Relaxed structures: R-3c Al2O3(0001) on Cmc21 Si2N2O(110)

4 cells of Al2O3(0001) on 3 of Si2N2O(110), with [1-210] along [001]; the film is strained by +2.1% and −4.9% in the plane and +0.9% along its normal. The learned potential PET-MAD placed the film on the substrate, for up to three pairs of terminations. DFT then relaxed up to 6 Å on each side of the interface, with the rest of the substrate held and the rest of the film rigid, and the same atoms of each slab alone.

The interface (64 Al, 48 N, 120 O and 48 Si atoms), relaxed in r2SCAN+rVV10:
280
Lattice="4.8488 0 0 0 15.6522 0 0 0 48" pbc="T T F"
N 0.728 2.259 6.67
N 0.728 7.476 6.67
N 0.728 12.693 6.67
Si 2.231 2.621 7.087
Si 2.231 7.838 7.087
Si 2.231 13.056 7.087
O 2.815 4.103 7.197
O 2.815 9.321 7.197
O 2.815 14.538 7.197
N 3.181 1.462 7.829
N 3.181 6.679 7.829
N 3.181 11.897 7.829
Si 0.028 1.683 8.07
Si 0.028 6.901 8.07
Si 0.028 12.118 8.07
Si 2.426 0.007 8.35
Si 2.426 5.224 8.35
Si 2.426 10.442 8.35
N 0.745 0.19 8.638
N 0.745 5.407 8.638
N 0.745 10.624 8.638
O 0.22 2.77 9.305
O 0.22 7.987 9.305
O 0.22 13.204 9.305
Si 4.846 4.314 9.755
N 3.168 4.71 9.814
Si 4.846 9.531 9.755
N 3.168 9.927 9.814
Si 4.846 14.749 9.755
N 3.168 15.145 9.814
N 0.747 4.506 11.294
N 0.747 9.723 11.294
N 0.747 14.941 11.294
Si 2.42 4.879 11.357
Si 2.42 10.097 11.357
Si 2.42 15.314 11.357
O 2.679 1.174 11.888
O 2.679 6.391 11.888
O 2.679 11.609 11.888
N 3.174 3.775 12.448
N 3.174 8.992 12.448
N 3.174 14.21 12.448
Si 4.848 4.005 12.765
Si 4.848 9.223 12.765
Si 4.848 14.44 12.765
Si 2.423 2.328 13.002
Si 2.423 7.545 13.002
Si 2.423 12.763 13.002
N 0.749 2.558 13.318
N 0.749 7.776 13.318
N 0.749 12.993 13.318
O 0.255 5.16 13.879
O 0.255 10.377 13.879
O 0.255 15.595 13.879
Si 4.848 1.455 14.414
Si 4.848 6.672 14.414
Si 4.848 11.89 14.414
N 3.174 1.841 14.479
N 3.174 7.058 14.479
N 3.174 12.275 14.479
N 0.749 1.605 15.956
Si 2.423 1.991 16.021
N 0.749 6.823 15.956
Si 2.423 7.208 16.021
N 0.749 12.04 15.956
Si 2.423 12.426 16.021
O 2.679 3.503 16.556
O 2.679 8.721 16.556
O 2.679 13.938 16.556
N 3.174 0.887 17.117
N 3.174 6.105 17.117
N 3.174 11.322 17.117
Si 4.848 1.118 17.433
Si 4.848 6.335 17.433
Si 4.848 11.553 17.433
Si 2.423 4.658 17.671
Si 2.423 9.875 17.671
Si 2.423 15.093 17.671
N 0.749 4.888 17.987
N 0.749 10.106 17.987
N 0.749 15.323 17.987
O 0.255 2.272 18.547
O 0.255 7.489 18.547
O 0.255 12.707 18.547
Si 4.83 3.772 19.076
N 3.161 4.157 19.143
Si 0.031 9.001 19.112
Si 4.834 14.221 19.065
N 3.174 14.628 19.119
N 3.202 9.415 19.178
N 0.724 3.849 20.621
N 0.733 14.369 20.596
Si 2.381 14.835 20.621
Si 2.374 4.363 20.666
N 0.818 9.171 20.685
Si 2.506 9.563 20.746
O 2.48 5.96 20.997
O 2.482 0.749 21.063
O 2.763 11.033 21.377
N 3.155 13.715 21.641
N 3.124 3.314 21.823
N 3.292 8.451 21.845
Si 4.814 13.867 22.044
Si 4.816 3.457 22.131
Si 0.104 8.694 22.186
Si 2.313 1.81 22.293
Si 2.533 6.948 22.295
Si 2.477 12.32 22.349
N 0.807 12.476 22.685
N 0.645 2.031 22.877
N 0.931 7.335 22.853
O 0.617 4.617 23.093
O 0.055 15.012 23.172
O 0.394 9.883 23.406
N 3.342 6.179 23.521
N 2.948 1.312 23.733
Si 0.151 6.043 23.678
Si 4.526 0.802 23.791
Si 4.807 11.521 23.844
N 3.314 12.218 23.794
Al 1.596 2.058 25.019
Al 1.013 9.52 25.218
O 0.401 0.669 25.284
Al 3.196 5.813 25.288
Al 3.333 13.471 25.298
O 0.203 5.876 25.368
O 0.173 11.089 25.48
O 2.612 9.645 25.827
O 0.426 3.193 25.868
O 2.627 4.338 25.906
O 0.009 8.347 25.9
O 0.163 13.562 25.857
O 2.641 14.95 25.895
O 2.446 7.165 25.955
O 2.833 1.789 26.15
O 2.402 12.288 26.101
Al 0.973 14.97 26.586
Al 3.711 3.138 26.743
Al 0.893 7.078 26.786
Al 3.262 10.972 26.818
Al 3.333 8.34 27.011
Al 1.184 4.27 27.123
Al 0.94 12.346 27.121
Al 3.266 0.503 27.242
O 1.633 0.428 28.011
O 4.263 4.358 27.996
O 1.69 5.784 28.012
O 4.289 7.007 27.964
O 4.093 9.737 28.01
O 4.147 12.145 28.02
O 4.311 14.901 27.991
O 4.217 1.878 28.106
O 1.68 8.243 28.07
O 1.821 10.953 28.052
O 1.683 13.674 28.1
O 1.992 3.122 28.168
Al 0.985 1.847 28.941
Al 3.403 5.725 28.886
Al 0.927 9.656 28.904
Al 3.367 13.582 28.884
Al 0.961 14.825 29.349
Al 3.419 3.067 29.376
Al 0.999 6.993 29.379
Al 3.397 10.907 29.394
O 0.23 0.581 30.244
O 2.445 1.796 30.229
O 0.23 3.011 30.216
O 2.655 4.494 30.244
O 0.021 5.709 30.229
O 2.655 6.924 30.216
O 0.23 8.407 30.244
O 2.445 9.622 30.229
O 0.23 10.837 30.216
O 2.655 12.32 30.244
O 0.021 13.535 30.229
O 2.655 14.75 30.216
Al 3.403 0.516 31.088
Al 0.979 4.429 31.088
Al 3.403 8.342 31.088
Al 0.979 12.255 31.088
Al 0.961 1.773 31.551
Al 3.386 5.686 31.551
Al 0.961 9.599 31.551
Al 3.386 13.512 31.551
O 1.92 0.492 32.408
O 4.134 1.706 32.394
O 1.711 3.19 32.423
O 4.345 4.405 32.408
O 1.71 5.62 32.394
O 4.135 7.103 32.423
O 1.92 8.318 32.408
O 4.134 9.533 32.394
O 1.711 11.017 32.423
O 4.345 12.231 32.408
O 1.71 13.446 32.394
O 4.135 14.93 32.423
Al 3.386 3.124 33.266
Al 0.962 7.037 33.266
Al 3.386 10.95 33.266
Al 0.962 14.863 33.266
Al 3.404 0.468 33.729
Al 0.979 4.381 33.729
Al 3.404 8.294 33.729
Al 0.979 12.207 33.729
O 0.23 0.402 34.573
O 2.655 1.885 34.601
O 0.021 3.1 34.586
O 2.655 4.315 34.573
O 0.23 5.799 34.601
O 2.445 7.013 34.586
O 0.23 8.228 34.573
O 2.655 9.712 34.601
O 0.021 10.926 34.586
O 2.655 12.141 34.573
O 0.23 13.625 34.601
O 2.445 14.839 34.586
Al 0.979 1.82 35.444
Al 3.403 5.733 35.444
Al 0.979 9.646 35.444
Al 3.403 13.559 35.444
Al 3.386 3.077 35.908
Al 0.961 6.99 35.908
Al 3.386 10.904 35.908
Al 0.961 14.816 35.908
O 1.711 0.582 36.78
O 4.345 1.796 36.765
O 1.71 3.011 36.751
O 4.135 4.495 36.78
O 1.92 5.709 36.765
O 4.134 6.924 36.751
O 1.711 8.408 36.78
O 4.345 9.622 36.765
O 1.71 10.837 36.751
O 4.135 12.321 36.78
O 1.92 13.535 36.765
O 4.134 14.75 36.751
Al 3.382 0.513 37.626
Al 0.958 4.426 37.626
Al 3.382 8.339 37.626
Al 0.958 12.252 37.626
Al 0.978 1.763 38.073
Al 3.402 5.676 38.073
Al 0.978 9.589 38.073
Al 3.402 13.502 38.073
O 2.648 1.717 38.936
O 0.224 5.63 38.936
O 2.648 9.543 38.936
O 0.224 13.456 38.936
O 0.05 0.481 38.972
O 0.225 3.165 38.965
O 2.474 4.394 38.972
O 2.649 7.078 38.965
O 0.05 8.307 38.972
O 0.225 10.991 38.965
O 2.474 12.22 38.972
O 2.649 14.904 38.965
Al 3.374 3.102 39.969
Al 0.95 7.015 39.969
Al 3.374 10.928 39.969
Al 0.95 14.841 39.969
Al 3.368 0.467 40.218
Al 0.944 4.38 40.218
Al 3.368 8.293 40.218
Al 0.944 12.206 40.218
O 1.794 0.382 41.107
O 4.082 1.825 41.132
O 1.858 3.15 41.138
O 4.219 4.295 41.107
O 1.658 5.739 41.132
O 4.282 7.063 41.138
O 1.794 8.208 41.107
O 4.082 9.652 41.132
O 1.858 10.976 41.138
O 4.219 12.121 41.107
O 1.658 13.565 41.132
O 4.282 14.889 41.138
Al 0.903 1.782 41.347
Al 3.328 5.695 41.347
Al 0.903 9.608 41.347
Al 3.328 13.521 41.347

The strained slab of R-3c Al2O3(0001) alone (64 Al and 96 O atoms), relaxed in r2SCAN+rVV10:
160
Lattice="4.8488 0 0 0 15.6522 0 0 0 28.8" pbc="T T F"
Al 1.044 1.813 6.577
Al 3.469 5.726 6.577
Al 1.044 9.639 6.577
Al 3.469 13.552 6.577
O 0.087 0.446 6.757
O 2.716 1.773 6.763
O 0.15 3.213 6.789
O 2.512 4.359 6.757
O 0.292 5.686 6.763
O 2.575 7.126 6.789
O 0.087 8.272 6.757
O 2.716 9.599 6.763
O 0.15 11.04 6.789
O 2.512 12.185 6.757
O 0.292 13.512 6.763
O 2.575 14.953 6.789
Al 3.426 3.13 7.675
Al 1.002 7.043 7.675
Al 3.426 10.956 7.675
Al 1.002 14.869 7.675
Al 3.42 0.495 7.926
Al 0.996 4.408 7.926
Al 3.42 8.321 7.926
Al 0.996 12.234 7.926
O 1.72 0.432 8.932
O 1.896 3.115 8.925
O 4.144 4.345 8.932
O 4.321 7.029 8.925
O 1.72 8.258 8.932
O 1.896 10.942 8.925
O 4.144 12.171 8.932
O 4.321 14.855 8.925
O 4.145 1.882 8.96
O 1.721 5.795 8.96
O 4.145 9.708 8.96
O 1.721 13.621 8.96
Al 0.967 1.834 9.826
Al 3.392 5.748 9.826
Al 0.967 9.661 9.826
Al 3.392 13.574 9.826
Al 3.41 3.082 10.271
Al 0.986 6.995 10.271
Al 3.41 10.909 10.271
Al 0.986 14.822 10.271
O 0.233 0.585 11.147
O 2.448 1.799 11.132
O 0.233 3.014 11.119
O 2.657 4.498 11.147
O 0.024 5.713 11.132
O 2.657 6.927 11.119
O 0.233 8.411 11.147
O 2.448 9.626 11.132
O 0.233 10.841 11.119
O 2.657 12.324 11.147
O 0.024 13.539 11.132
O 2.657 14.754 11.119
Al 3.406 0.519 11.991
Al 0.982 4.433 11.991
Al 3.406 8.346 11.991
Al 0.982 12.259 11.991
Al 0.964 1.777 12.454
Al 3.389 5.69 12.454
Al 0.964 9.603 12.454
Al 3.389 13.516 12.454
O 1.923 0.496 13.311
O 4.137 1.71 13.297
O 1.714 3.194 13.326
O 4.348 4.409 13.311
O 1.713 5.623 13.297
O 4.138 7.107 13.326
O 1.923 8.322 13.311
O 4.137 9.536 13.297
O 1.714 11.02 13.326
O 4.348 12.235 13.311
O 1.713 13.449 13.297
O 4.138 14.933 13.326
Al 3.389 3.128 14.169
Al 0.965 7.041 14.169
Al 3.389 10.954 14.169
Al 0.965 14.867 14.169
Al 3.407 0.471 14.632
Al 0.982 4.385 14.632
Al 3.407 8.298 14.632
Al 0.982 12.211 14.632
O 0.233 0.406 15.476
O 2.657 1.889 15.504
O 0.024 3.104 15.489
O 2.657 4.319 15.476
O 0.233 5.802 15.504
O 2.448 7.017 15.489
O 0.233 8.232 15.476
O 2.657 9.715 15.504
O 0.024 10.93 15.489
O 2.657 12.145 15.476
O 0.233 13.628 15.504
O 2.448 14.843 15.489
Al 0.982 1.824 16.347
Al 3.406 5.737 16.347
Al 0.982 9.65 16.347
Al 3.406 13.563 16.347
Al 3.389 3.081 16.811
Al 0.964 6.994 16.811
Al 3.389 10.907 16.811
Al 0.964 14.82 16.811
O 1.714 0.585 17.683
O 4.348 1.8 17.668
O 1.713 3.015 17.654
O 4.138 4.498 17.683
O 1.923 5.713 17.668
O 4.137 6.928 17.654
O 1.714 8.412 17.683
O 4.348 9.626 17.668
O 1.713 10.841 17.654
O 4.138 12.325 17.683
O 1.923 13.539 17.668
O 4.137 14.754 17.654
Al 3.385 0.516 18.529
Al 0.961 4.429 18.529
Al 3.385 8.342 18.529
Al 0.961 12.255 18.529
Al 0.981 1.766 18.976
Al 3.405 5.679 18.976
Al 0.981 9.592 18.976
Al 3.405 13.505 18.976
O 2.651 1.72 19.839
O 0.226 5.633 19.839
O 2.651 9.546 19.839
O 0.226 13.46 19.839
O 0.053 0.485 19.875
O 0.228 3.169 19.867
O 2.477 4.398 19.875
O 2.652 7.082 19.867
O 0.053 8.311 19.875
O 0.228 10.995 19.867
O 2.477 12.224 19.875
O 2.652 14.908 19.867
Al 3.377 3.106 20.872
Al 0.952 7.019 20.872
Al 3.377 10.932 20.872
Al 0.952 14.845 20.872
Al 3.371 0.471 21.121
Al 0.946 4.384 21.121
Al 3.371 8.297 21.121
Al 0.946 12.21 21.121
O 1.797 0.386 22.01
O 4.085 1.829 22.035
O 1.861 3.154 22.041
O 4.222 4.299 22.01
O 1.661 5.742 22.035
O 4.285 7.067 22.041
O 1.797 8.212 22.01
O 4.085 9.655 22.035
O 1.861 10.98 22.041
O 4.222 12.125 22.01
O 1.661 13.568 22.035
O 4.285 14.893 22.041
Al 0.906 1.786 22.25
Al 3.33 5.699 22.25
Al 0.906 9.612 22.25
Al 3.33 13.525 22.25
